Relaxed surfaces of Ho3Fe5O12 (Ia-3d)

Miller indices refer to the conventional cell with roughly a = 12.5 Å. A slab's termination, or an adsorbate's site, needn't be the most stable one. Unless it was free, the lattice is the bulk crystal's, which may come from another functional.

A (110) slab with H added as an adsorbate (20 Fe, 1 H, 12 Ho and 48 O atoms, net moment 21 μB), relaxed in r2SCAN+U with the first 24 atoms held:
81
Lattice="10.6894 0 0 -3.5631 10.0781 0 0 0 24.0679" pbc="T T F"
O -1.329 6.949 6.376
O 6.644 1.93 6.523
Fe 8.592 5.374 6.563
O 6.754 5.244 6.748
Fe 5.667 0.493 6.756
O 1.493 3.906 6.947
O 5.468 8.218 7.224
O 9.447 1.379 7.322
O 2.96 9.114 7.32
Fe 6.18 3.476 7.397
Fe 5.264 6.492 7.463
O 4.375 3.461 7.599
O 4.092 0.311 7.717
Ho 2.394 2.182 7.657
Ho -0.726 8.467 7.719
O 1.51 0.044 8.076
O -1.36 4.568 8.09
O 3.361 5.98 8.197
Ho 4.847 9.95 8.404
Fe 9.69 2.625 8.55
Fe 2.734 7.699 8.537
Ho 1.021 5.04 8.591
O 0.875 7.404 8.834
O 0.8 2.785 9.163
O 6.718 3.685 9.189
O 5.836 6.239 9.276
O -1.736 7.788 9.524
Fe 4.435 0.74 9.599
Fe -2.656 9.464 9.671
O 6.247 0.872 9.781
O 3.336 2.22 9.774
Ho 4.469 4.364 9.76
Ho 7.918 5.609 9.8
O 8.846 1.746 9.988
O 3.719 8.336 9.977
O 6.231 9.221 10.052
O -0.518 5.581 10.52
O 2.263 4.478 10.615
Fe 7.11 2.436 10.681
Fe -0.097 7.481 10.698
Fe 5.371 7.469 10.837
Fe 1.69 2.522 10.863
O 0.491 9.538 10.931
O 1.295 0.566 11.082
O 5.468 3.279 11.518
O 8.015 4.146 11.49
O 4.458 5.901 11.571
O 7.087 6.79 11.56
O 1.545 7.186 11.72
Ho 2.71 9.332 11.712
Ho 9.675 0.577 11.766
Fe -0.886 4.409 11.948
Fe 2.686 5.715 11.969
O 7.541 1.109 12.142
O 0.046 2.751 12.125
O -0.993 7.89 12.433
O 4.979 8.669 12.388
Ho 2.812 0.066 12.783
O 2.629 2.364 12.758
Fe 4.496 2.721 13.016
Fe 7.847 7.721 13.031
Ho 6.624 4.872 13.15
O 5.074 0.964 13.366
O -3.089 9.65 13.486
O -0.302 5.115 13.555
Ho 0.678 7.151 13.793
O 2.53 8.497 13.781
Fe 7.007 1.394 13.948
O 2.273 5.413 13.85
Ho 1.076 3.453 13.968
O 7.332 3.105 14.163
O 4.763 4.121 14.183
O 7.497 6.486 14.245
Fe 4.346 8.5 14.218
O 8.492 0.259 14.705
O -0.18 9.036 14.665
Fe 3.938 5.655 14.822
Fe 10.325 0.412 14.943
H 0.5 9.546 15.119
O 0.463 1.927 15.3
O 4.598 7.218 15.441

A (110) slab (20 Fe, 12 Ho and 48 O atoms, net moment 20 μB), relaxed in r2SCAN+U with the first 24 atoms held:
80
Lattice="10.6894 0 0 -3.5631 10.0781 0 0 0 24.0679" pbc="T T F"
O -1.329 6.949 6.376
O 6.644 1.93 6.523
Fe 8.592 5.374 6.563
O 6.754 5.244 6.748
Fe 5.667 0.493 6.756
O 1.493 3.906 6.947
O 5.468 8.218 7.224
O 9.447 1.379 7.322
O 2.96 9.114 7.32
Fe 6.18 3.476 7.397
Fe 5.264 6.492 7.463
O 4.375 3.461 7.599
O 4.092 0.311 7.717
Ho 2.394 2.182 7.657
Ho -0.726 8.467 7.719
O 1.51 0.044 8.076
O -1.36 4.568 8.09
O 3.361 5.98 8.197
Ho 4.847 9.95 8.404
Fe 9.69 2.625 8.55
Fe 2.734 7.699 8.537
Ho 1.021 5.04 8.591
O 0.875 7.404 8.834
O 0.8 2.785 9.163
O 6.719 3.678 9.194
O 5.819 6.23 9.288
O -1.751 7.777 9.511
Fe 4.426 0.744 9.595
Ho 4.458 4.352 9.75
Fe -2.661 9.463 9.669
O 6.24 0.854 9.8
O 3.335 2.233 9.752
Ho 7.917 5.602 9.799
O 8.84 1.758 9.992
O 3.723 8.316 9.977
O 6.226 9.224 10.064
O -0.526 5.576 10.512
O 2.28 4.508 10.631
Fe 7.113 2.422 10.697
Fe -0.101 7.479 10.687
Fe 5.375 7.489 10.831
Fe 1.706 2.533 10.864
O 0.457 9.498 10.864
O 1.297 0.595 11.046
O 5.428 3.26 11.491
O 7.989 4.155 11.535
O 7.077 6.803 11.547
O 4.497 5.897 11.673
O 1.56 7.184 11.732
Ho 2.674 9.323 11.683
Ho 9.708 0.59 11.806
Fe -0.891 4.424 11.957
Fe 2.698 5.719 12
O 0.059 2.77 12.083
O 7.542 1.089 12.155
O -0.994 7.871 12.411
O 4.96 8.659 12.393
O 2.711 2.378 12.736
Ho 2.775 0.082 12.767
Ho 6.485 4.962 13.031
Fe 7.857 7.719 13.043
Fe 4.636 2.662 13.075
O 5.004 0.805 13.218
O -3.074 9.621 13.42
O -0.274 5.129 13.543
Ho 0.643 7.18 13.794
O 2.543 8.499 13.808
Fe 6.888 1.206 13.947
Ho 1.11 3.421 13.934
O 2.25 5.507 13.943
O 6.678 2.969 14.037
O 4.578 4.235 14.143
O 7.504 6.407 14.193
Fe 4.355 8.517 14.197
O -0.176 9.075 14.646
O 8.354 0.219 14.774
Fe 10.258 0.56 14.844
Fe 3.806 5.593 14.976
O 0.532 2.035 15.293
O 4.657 7.082 15.293
